Relaxed structures from a DFT study of GaMe3 adsorbed on bare C54-TiSi2(001)

They can include metastable forms and reference structures, such as a clean host or a free molecule. Learned potentials proposed many of the starting structures, and made any amorphous part.

A slab (3 C, 1 Ga, 9 H, 64 Si and 32 Ti atoms), relaxed in vdW-DF2 with the first 48 atoms held:
109
Lattice="12.8861 0 0 -1.8106 12.8293 0 0 0 27.729" pbc="T T F"
Si 5.096 0.261 5.135
Ti 2.303 0.802 5.135
Si 12.396 1.342 5.135
Si 9.702 1.865 5.135
Ti 6.909 2.405 5.135
Si 4.116 2.946 5.135
Si 1.421 3.468 5.135
Ti 11.515 4.009 5.135
Si 8.722 4.55 5.135
Si 6.028 5.072 5.135
Ti 3.235 5.613 5.135
Si 0.442 6.154 5.135
Si 10.634 6.676 5.135
Ti 7.841 7.217 5.135
Si 5.048 7.757 5.135
Si 2.354 8.28 5.135
Ti -0.44 8.82 5.135
Si 9.654 9.361 5.135
Si 6.959 9.883 5.135
Ti 4.166 10.424 5.135
Si 1.373 10.964 5.135
Si -1.321 11.486 5.135
Ti 8.773 12.027 5.135
Si 5.979 12.568 5.135
Ti 0 0 7.319
Si 10.093 0.541 7.319
Si 7.399 1.063 7.319
Ti 4.606 1.604 7.319
Si 1.813 2.144 7.319
Si 12.005 2.666 7.319
Ti 9.212 3.207 7.319
Si 6.419 3.749 7.319
Si 3.725 4.27 7.319
Ti 0.931 4.811 7.319
Si 11.025 5.352 7.319
Si 8.331 5.873 7.319
Ti 5.538 6.415 7.319
Si 2.745 6.956 7.319
Si 0.05 7.478 7.319
Ti 10.144 8.019 7.319
Si 7.35 8.559 7.319
Si 4.656 9.081 7.319
Ti 1.864 9.622 7.319
Si -0.929 10.163 7.319
Si 9.262 10.685 7.319
Ti 6.469 11.226 7.319
Si 3.677 11.766 7.319
Si 0.982 12.288 7.319
Si 4.694 5.264 9.432
Si 2.704 10.725 9.448
Si 3.609 0.613 9.481
Ti 11.038 1.578 9.529
Si 8.225 2.192 9.504
Si 5.579 2.567 9.485
Si 0.016 3.759 9.511
Si 10.179 4.231 9.527
Si 1.781 5.926 9.458
Ti -0.899 6.418 9.534
Si 9.152 6.995 9.542
Si 6.532 7.428 9.528
Ti 3.743 7.996 9.53
Si 0.971 8.607 9.534
Si 11.124 9.009 9.491
Si 5.648 10.112 9.477
Si 10.255 11.735 9.46
Si 7.254 12.316 9.497
Si 0.896 1.078 9.569
Ti 2.755 3.236 9.578
Ti 7.35 4.831 9.569
Ti 8.326 9.652 9.604
Ti 0.019 11.248 9.579
Ti 4.614 12.793 9.565
Si 8.818 12.181 11.322
Si 3.476 5.944 11.45
Si 3.998 10.101 11.399
Ti 5.116 3.877 11.605
Ti 9.721 5.598 11.617
Ti 1.281 7.19 11.606
Ti 6.226 8.871 11.637
Ti 10.731 10.388 11.607
Ti 2.211 12.034 11.602
Ti 8.596 0.864 11.652
Si 5.709 1.35 11.718
Si 3.182 1.65 11.7
Ti 0.444 2.528 11.667
Si 10.54 2.999 11.659
Si 8.062 3.428 11.661
Si 0.764 9.751 11.717
Si -0.847 12.768 11.742
Si 6.048 6.303 11.759
Si 11.542 7.948 11.751
Si 9.021 8.117 11.792
Si -0.679 5.711 12.175
Si 2.58 3.85 12.433
Si 4.772 12.132 12.519
Si 8.261 10.181 12.614
H 8.605 1.359 14.108
H 10.052 0.293 14.25
H 0.181 1.786 14.299
C 9.517 1.139 14.685
Ga 10.69 2.794 14.823
H 8.826 4.637 14.785
H 0.359 3.455 14.916
C -0.2 2.525 15.017
H 10.428 5.404 14.966
C 9.806 4.557 15.263
H 9.164 0.834 15.675
H 0.005 2.111 16.009
H 9.652 4.617 16.345

A slab (3 C, 1 Ga, 9 H, 64 Si and 32 Ti atoms), relaxed in optB88-vdW with the first 48 atoms held:
109
Lattice="12.6778 0 0 -1.7814 12.6219 0 0 0 27.2808" pbc="T T F"
Si 5.014 0.257 5.052
Ti 2.265 0.789 5.052
Si 12.195 1.321 5.052
Si 9.545 1.835 5.052
Ti 6.797 2.366 5.052
Si 4.05 2.899 5.052
Si 1.398 3.412 5.052
Ti 11.329 3.945 5.052
Si 8.581 4.476 5.052
Si 5.93 4.99 5.052
Ti 3.183 5.522 5.052
Si 0.434 6.054 5.052
Si 10.462 6.568 5.052
Ti 7.714 7.1 5.052
Si 4.966 7.632 5.052
Si 2.316 8.146 5.052
Ti -0.433 8.677 5.052
Si 9.498 9.21 5.052
Si 6.847 9.723 5.052
Ti 4.099 10.256 5.052
Si 1.351 10.787 5.052
Si -1.299 11.3 5.052
Ti 8.631 11.833 5.052
Si 5.883 12.365 5.052
Ti 0 0 7.201
Si 9.93 0.532 7.201
Si 7.279 1.046 7.201
Ti 4.532 1.578 7.201
Si 1.783 2.11 7.201
Si 11.811 2.623 7.201
Ti 9.063 3.156 7.201
Si 6.315 3.688 7.201
Si 3.665 4.201 7.201
Ti 0.916 4.733 7.201
Si 10.847 5.265 7.201
Si 8.196 5.779 7.201
Ti 5.448 6.311 7.201
Si 2.701 6.843 7.201
Si 0.049 7.357 7.201
Ti 9.98 7.889 7.201
Si 7.231 8.421 7.201
Si 4.581 8.934 7.201
Ti 1.834 9.466 7.201
Si -0.914 9.999 7.201
Si 9.113 10.512 7.201
Ti 6.364 11.045 7.201
Si 3.617 11.576 7.201
Si 0.966 12.089 7.201
Ti 6.332 0.005 9.334
Ti 2.73 3.152 9.336
Si 9.972 4.244 9.336
Ti -0.882 6.303 9.324
Ti 8.163 9.465 9.326
Si 9.998 11.525 9.32
Si 3.573 0.591 9.386
Si 0.903 1.082 9.384
Ti 10.872 1.562 9.399
Si 8.146 2.078 9.392
Si 5.494 2.561 9.389
Si -0.034 3.725 9.441
Ti 7.253 4.737 9.424
Si 4.533 5.234 9.358
Si 1.864 5.709 9.382
Si 9.028 6.905 9.368
Si 6.35 7.388 9.354
Si 0.931 8.387 9.355
Si 10.929 8.876 9.369
Si 5.416 10.063 9.381
Si 2.751 10.544 9.36
Ti 0.036 11.036 9.42
Si 7.313 12.056 9.434
Ti 3.64 7.89 9.454
Si 9.624 12.62 11.415
Si 10.352 3.087 11.476
Si 7.805 3.267 11.508
Ti 5.061 3.895 11.487
Ti 9.427 5.566 11.461
Si 4.186 6.345 11.512
Si 6.721 6.276 11.507
Ti 1.442 7.036 11.469
Ti 5.834 8.739 11.471
Si 3.088 9.433 11.516
Si 0.55 9.502 11.511
Ti 10.526 10.197 11.47
Ti 2.223 11.889 11.486
Si -0.496 12.513 11.487
Ti 8.795 0.808 11.627
Si 5.928 1.202 11.587
Si 3.135 1.967 11.589
Ti 0.272 2.328 11.636
Si 2.21 4.328 11.589
Si -0.53 5.137 11.596
Si 11.346 7.519 11.561
Si 8.625 8.244 11.558
Si 7.783 10.607 11.6
Si 5.091 11.457 11.578
H 8.505 0.348 13.681
H 0.879 2.18 13.667
Ga 10.67 2.257 13.809
C 9.441 0.649 14.215
C -0.03 1.853 14.232
H 0.111 0.787 14.439
H 8.234 12.35 14.363
H 10.639 4.764 14.543
H 8.985 4.082 14.586
C 10.042 3.882 14.807
H 9.026 0.967 15.182
H 0.09 2.42 15.167
H 10.14 3.715 15.888

The free adsorbate (3 C, 1 Ga and 9 H atoms), relaxed in optB88-vdW:
13
pbc="F F F"
Ga 0 0 -0.001
C -1.634 0.277 -1.083
H -2.518 -0.007 -0.498
H -1.615 -0.374 -1.966
H -1.751 1.314 -1.412
C 1.171 1.535 0.437
H 1.603 1.941 -0.487
H 1.987 1.262 1.113
H 0.584 2.341 0.894
C 0.463 -1.811 0.646
H 0.463 -1.823 1.744
H -0.231 -2.577 0.288
H 1.479 -2.077 0.326

A slab (3 C, 1 Ga, 9 H, 64 Si and 32 Ti atoms), relaxed in rev-vdW-DF2 with the first 48 atoms held:
109
Lattice="12.6175 0 0 -1.7729 12.5619 0 0 0 27.1512" pbc="T T F"
Si 4.99 0.255 5.028
Ti 2.255 0.785 5.028
Si 12.138 1.314 5.028
Si 9.5 1.826 5.028
Ti 6.765 2.355 5.028
Si 4.03 2.885 5.028
Si 1.392 3.396 5.028
Ti 11.275 3.926 5.028
Si 8.541 4.455 5.028
Si 5.902 4.967 5.028
Ti 3.168 5.496 5.028
Si 0.432 6.026 5.028
Si 10.412 6.536 5.028
Ti 7.678 7.066 5.028
Si 4.942 7.595 5.028
Si 2.305 8.107 5.028
Ti -0.43 8.636 5.028
Si 9.453 9.166 5.028
Si 6.814 9.677 5.028
Ti 4.08 10.207 5.028
Si 1.344 10.736 5.028
Si -1.293 11.247 5.028
Ti 8.59 11.777 5.028
Si 5.855 12.306 5.028
Ti 0 0 7.167
Si 9.883 0.53 7.167
Si 7.244 1.041 7.167
Ti 4.51 1.571 7.167
Si 1.775 2.1 7.167
Si 11.755 2.611 7.167
Ti 9.02 3.141 7.167
Si 6.285 3.67 7.167
Si 3.647 4.181 7.167
Ti 0.912 4.71 7.167
Si 10.795 5.24 7.167
Si 8.157 5.751 7.167
Ti 5.422 6.281 7.167
Si 2.688 6.811 7.167
Si 0.049 7.322 7.167
Ti 9.932 7.852 7.167
Si 7.197 8.381 7.167
Si 4.559 8.892 7.167
Ti 1.825 9.421 7.167
Si -0.91 9.951 7.167
Si 9.069 10.462 7.167
Ti 6.334 10.992 7.167
Si 3.6 11.521 7.167
Si 0.961 12.032 7.167
Ti 6.312 0.001 9.295
Si 3.575 0.565 9.337
Si 0.899 1.085 9.297
Si 8.101 2.099 9.315
Si 5.451 2.559 9.317
Ti 2.706 3.122 9.278
Si -0.048 3.727 9.327
Si 9.91 4.24 9.324
Si 4.455 5.192 9.287
Si 1.843 5.697 9.335
Ti -0.887 6.282 9.294
Si 0.948 8.344 9.306
Si 10.908 8.849 9.322
Ti 8.136 9.438 9.304
Si 2.754 10.455 9.306
Si 9.943 11.517 9.303
Si 7.281 12.005 9.332
Ti 10.811 1.588 9.379
Ti 7.179 4.729 9.399
Si 8.966 6.86 9.384
Si 6.379 7.354 9.364
Si 5.419 9.976 9.368
Ti 0.039 10.997 9.376
Ti 3.647 7.802 9.464
Si 11.388 0.105 11.446
Ti 8.652 0.784 11.443
Ti 0.358 2.408 11.435
Si 7.717 3.232 11.44
Ti 4.929 3.822 11.398
Si 6.247 6.078 11.444
Si 3.183 9.367 11.429
Si 0.627 9.5 11.436
Ti 10.624 10.253 11.408
Ti 2.223 11.792 11.437
Si -0.442 12.552 11.436
Si 5.839 1.222 11.507
Si 3.11 1.882 11.498
Si 10.297 3.101 11.452
Si 2.232 4.321 11.471
Si -0.455 5.049 11.517
Ti 9.415 5.562 11.509
Ti 1.375 7.024 11.456
Si 11.321 7.505 11.516
Si 8.888 8.366 11.495
Ti 5.999 8.765 11.535
Si 7.787 10.778 11.474
Si 5.015 11.373 11.522
Si 3.813 6.209 11.76
Ga 7.587 7.17 13.174
C 3.135 6.785 13.506
H 2.077 7.169 13.549
H 9.509 5.242 13.693
H 5.741 9.156 13.729
H 3.724 7.602 13.947
H 3.145 5.912 14.179
C 8.763 5.895 14.206
C 6.449 8.462 14.245
H 8.114 5.204 14.763
H 7.13 9.119 14.803
H 9.353 6.5 14.908
H 5.834 7.88 14.946

A slab (3 C, 1 Ga, 9 H, 64 Si and 32 Ti atoms), relaxed in vdW-DF2 with the first 48 atoms held:
109
Lattice="12.8861 0 0 -1.8106 12.8293 0 0 0 27.729" pbc="T T F"
Si 5.096 0.261 5.135
Ti 2.303 0.802 5.135
Si 12.396 1.342 5.135
Si 9.702 1.865 5.135
Ti 6.909 2.405 5.135
Si 4.116 2.946 5.135
Si 1.421 3.468 5.135
Ti 11.515 4.009 5.135
Si 8.722 4.55 5.135
Si 6.028 5.072 5.135
Ti 3.235 5.613 5.135
Si 0.442 6.154 5.135
Si 10.634 6.676 5.135
Ti 7.841 7.217 5.135
Si 5.048 7.757 5.135
Si 2.354 8.28 5.135
Ti -0.44 8.82 5.135
Si 9.654 9.361 5.135
Si 6.959 9.883 5.135
Ti 4.166 10.424 5.135
Si 1.373 10.964 5.135
Si -1.321 11.486 5.135
Ti 8.773 12.027 5.135
Si 5.979 12.568 5.135
Ti 0 0 7.319
Si 10.093 0.541 7.319
Si 7.399 1.063 7.319
Ti 4.606 1.604 7.319
Si 1.813 2.144 7.319
Si 12.005 2.666 7.319
Ti 9.212 3.207 7.319
Si 6.419 3.749 7.319
Si 3.725 4.27 7.319
Ti 0.931 4.811 7.319
Si 11.025 5.352 7.319
Si 8.331 5.873 7.319
Ti 5.538 6.415 7.319
Si 2.745 6.956 7.319
Si 0.05 7.478 7.319
Ti 10.144 8.019 7.319
Si 7.35 8.559 7.319
Si 4.656 9.081 7.319
Ti 1.864 9.622 7.319
Si -0.929 10.163 7.319
Si 9.262 10.685 7.319
Ti 6.469 11.226 7.319
Si 3.677 11.766 7.319
Si 0.982 12.288 7.319
Ti 6.439 0.001 9.516
Si 3.605 0.578 9.529
Si 0.944 1.1 9.521
Ti 11.03 1.579 9.532
Si 8.258 2.211 9.519
Si 5.542 2.62 9.476
Si -0.004 3.745 9.457
Si 10.178 4.259 9.528
Ti 7.318 4.86 9.545
Si 4.534 5.378 9.518
Si 1.904 5.88 9.53
Si 6.55 7.514 9.513
Si 0.942 8.532 9.483
Si 11.136 9.006 9.483
Ti 8.339 9.627 9.519
Si 5.52 10.162 9.461
Si 2.816 10.659 9.511
Si 10.142 11.78 9.469
Si 7.386 12.258 9.524
Ti 2.804 3.19 9.561
Ti 11.976 6.403 9.582
Si 9.108 6.944 9.584
Ti 3.757 8.006 9.56
Ti 0.004 11.25 9.574
Ti 10.689 10.423 11.531
Ti 8.734 0.802 11.619
Ti 0.163 2.452 11.602
Ti 4.981 3.901 11.591
Si 5.245 6.489 11.63
Ti 1.46 7.196 11.644
Ti 2.28 11.984 11.62
Si 1.161 0.005 11.72
Si 6.016 1.497 11.718
Si 10.378 3.036 11.729
Si 7.917 3.437 11.66
Ti 9.805 5.606 11.666
Si 8.916 8.231 11.69
Ti 5.983 9 11.685
Si 3.159 9.462 11.671
Si 0.627 9.691 11.651
Si 7.811 11.065 11.651
Si 9.687 12.824 11.676
Si 3.454 1.675 11.883
Si 11.493 7.985 11.851
Si 4.845 12.102 12.108
Si 2.346 3.774 12.182
Si -0.617 5.83 12.276
Si 3.31 5.77 13.036
Ga 7.157 7.334 13.373
H 5.594 9.778 13.842
C 6.195 8.993 14.322
H 8.292 5.159 14.356
C 7.723 5.992 14.774
C 3.708 5.647 14.922
H 6.983 9.505 14.875
H 5.528 8.482 15.018
H 4.45 4.879 15.152
H 6.837 5.59 15.268
H 4.077 6.607 15.294
H 2.79 5.407 15.465
H 8.341 6.506 15.513

A slab (3 C, 1 Ga, 9 H, 64 Si and 32 Ti atoms), relaxed in optB88-vdW with the first 48 atoms held:
109
Lattice="12.6778 0 0 -1.7814 12.6219 0 0 0 27.2808" pbc="T T F"
Si 5.014 0.257 5.052
Ti 2.265 0.789 5.052
Si 12.195 1.321 5.052
Si 9.545 1.835 5.052
Ti 6.797 2.366 5.052
Si 4.05 2.899 5.052
Si 1.398 3.412 5.052
Ti 11.329 3.945 5.052
Si 8.581 4.476 5.052
Si 5.93 4.99 5.052
Ti 3.183 5.522 5.052
Si 0.434 6.054 5.052
Si 10.462 6.568 5.052
Ti 7.714 7.1 5.052
Si 4.966 7.632 5.052
Si 2.316 8.146 5.052
Ti -0.433 8.677 5.052
Si 9.498 9.21 5.052
Si 6.847 9.723 5.052
Ti 4.099 10.256 5.052
Si 1.351 10.787 5.052
Si -1.299 11.3 5.052
Ti 8.631 11.833 5.052
Si 5.883 12.365 5.052
Ti 0 0 7.201
Si 9.93 0.532 7.201
Si 7.279 1.046 7.201
Ti 4.532 1.578 7.201
Si 1.783 2.11 7.201
Si 11.811 2.623 7.201
Ti 9.063 3.156 7.201
Si 6.315 3.688 7.201
Si 3.665 4.201 7.201
Ti 0.916 4.733 7.201
Si 10.847 5.265 7.201
Si 8.196 5.779 7.201
Ti 5.448 6.311 7.201
Si 2.701 6.843 7.201
Si 0.049 7.357 7.201
Ti 9.98 7.889 7.201
Si 7.231 8.421 7.201
Si 4.581 8.934 7.201
Ti 1.834 9.466 7.201
Si -0.914 9.999 7.201
Si 9.113 10.512 7.201
Ti 6.364 11.045 7.201
Si 3.617 11.576 7.201
Si 0.966 12.089 7.201
Ti 6.34 0.003 9.328
Si 0.899 1.094 9.335
Ti 2.719 3.135 9.315
Si 4.469 5.205 9.316
Ti -0.89 6.31 9.326
Si 0.958 8.38 9.346
Ti 8.178 9.481 9.342
Si 9.999 11.571 9.341
Si 3.593 0.575 9.379
Ti 10.864 1.593 9.426
Si 8.141 2.114 9.357
Si 5.48 2.566 9.354
Si -0.049 3.753 9.367
Si 9.954 4.26 9.36
Si 1.857 5.714 9.381
Si 8.997 6.898 9.433
Si 6.415 7.401 9.402
Si 10.965 8.88 9.36
Si 5.444 10.033 9.407
Si 2.77 10.495 9.351
Ti 0.041 11.051 9.425
Si 7.316 12.057 9.374
Ti 7.203 4.761 9.459
Ti 3.671 7.829 9.531
Ti 4.969 3.835 11.431
Ti 10.692 10.294 11.435
Si 1.331 0.021 11.487
Si 11.45 0.076 11.498
Ti 8.702 0.787 11.475
Ti 0.343 2.425 11.467
Si 10.341 3.132 11.494
Si 7.773 3.236 11.489
Si 2.231 4.304 11.537
Ti 9.466 5.586 11.539
Si 6.175 6.164 11.48
Ti 1.377 7.052 11.49
Si 3.185 9.421 11.492
Si 0.641 9.528 11.488
Si 7.827 10.829 11.521
Ti 2.221 11.848 11.468
Si 5.878 1.208 11.574
Si 3.136 1.9 11.557
Si -0.478 5.101 11.583
Si 11.37 7.496 11.581
Si 8.948 8.405 11.556
Ti 6.028 8.846 11.581
Si 5.018 11.464 11.585
Si 3.77 6.171 11.888
Ga 7.579 7.222 13.21
C 3.14 6.785 13.628
H 2.097 7.195 13.65
H 9.45 5.258 13.741
H 5.774 9.231 13.795
H 3.756 7.591 14.042
C 8.69 5.891 14.248
H 3.128 5.931 14.318
C 6.477 8.536 14.305
H 8.017 5.189 14.753
H 7.17 9.181 14.856
H 9.252 6.465 14.995
H 5.865 7.96 15.009

A slab (64 Si and 32 Ti atoms), relaxed in vdW-DF2 with the first 48 atoms held:
96
Lattice="12.8861 0 0 -1.8106 12.8293 0 0 0 27.729" pbc="T T F"
Si 5.096 0.261 5.135
Ti 2.303 0.802 5.135
Si 12.396 1.342 5.135
Si 9.702 1.865 5.135
Ti 6.909 2.405 5.135
Si 4.116 2.946 5.135
Si 1.421 3.468 5.135
Ti 11.515 4.009 5.135
Si 8.722 4.55 5.135
Si 6.028 5.072 5.135
Ti 3.235 5.613 5.135
Si 0.442 6.154 5.135
Si 10.634 6.676 5.135
Ti 7.841 7.217 5.135
Si 5.048 7.757 5.135
Si 2.354 8.28 5.135
Ti -0.44 8.82 5.135
Si 9.654 9.361 5.135
Si 6.959 9.883 5.135
Ti 4.166 10.424 5.135
Si 1.373 10.964 5.135
Si -1.321 11.486 5.135
Ti 8.773 12.027 5.135
Si 5.979 12.568 5.135
Ti 0 0 7.319
Si 10.093 0.541 7.319
Si 7.399 1.063 7.319
Ti 4.606 1.604 7.319
Si 1.813 2.144 7.319
Si 12.005 2.666 7.319
Ti 9.212 3.207 7.319
Si 6.419 3.749 7.319
Si 3.725 4.27 7.319
Ti 0.931 4.811 7.319
Si 11.025 5.352 7.319
Si 8.331 5.873 7.319
Ti 5.538 6.415 7.319
Si 2.745 6.956 7.319
Si 0.05 7.478 7.319
Ti 10.144 8.019 7.319
Si 7.35 8.559 7.319
Si 4.656 9.081 7.319
Ti 1.864 9.622 7.319
Si -0.929 10.163 7.319
Si 9.262 10.685 7.319
Ti 6.469 11.226 7.319
Si 3.677 11.766 7.319
Si 0.982 12.288 7.319
Si 4.691 5.263 9.436
Si 3.614 0.612 9.482
Ti 11.038 1.585 9.523
Si 8.226 2.207 9.499
Si 5.582 2.569 9.488
Si 0.012 3.756 9.478
Si 10.174 4.227 9.526
Si 1.78 5.926 9.459
Ti -0.899 6.413 9.546
Si 9.147 6.999 9.538
Si 6.529 7.425 9.526
Ti 3.742 7.994 9.531
Si 0.972 8.606 9.538
Si 11.124 9.008 9.492
Si 5.649 10.113 9.479
Si 2.705 10.721 9.454
Si 10.245 11.738 9.467
Si 7.276 12.311 9.49
Si 0.894 1.073 9.564
Ti 2.751 3.236 9.578
Ti 7.351 4.828 9.582
Ti 8.326 9.65 9.604
Ti 0.017 11.249 9.585
Ti 4.623 12.79 9.566
Si 4.015 10.116 11.406
Si 8.838 12.215 11.361
Si 3.467 5.94 11.458
Ti 8.586 0.857 11.603
Ti 0.442 2.556 11.625
Ti 5.107 3.874 11.608
Ti 9.707 5.601 11.607
Ti 1.262 7.175 11.611
Ti 6.228 8.864 11.634
Ti 10.73 10.393 11.607
Ti 2.211 12.034 11.607
Si 5.695 1.353 11.715
Si 3.165 1.643 11.694
Si 10.562 3.015 11.675
Si 8.103 3.419 11.707
Si 0.769 9.748 11.72
Si 6.045 6.297 11.757
Si 11.535 7.949 11.754
Si 9.024 8.122 11.795
Si -0.862 12.796 11.758
Si -0.71 5.709 12.217
Si 2.571 3.841 12.448
Si 4.778 12.157 12.532
Si 8.254 10.189 12.598
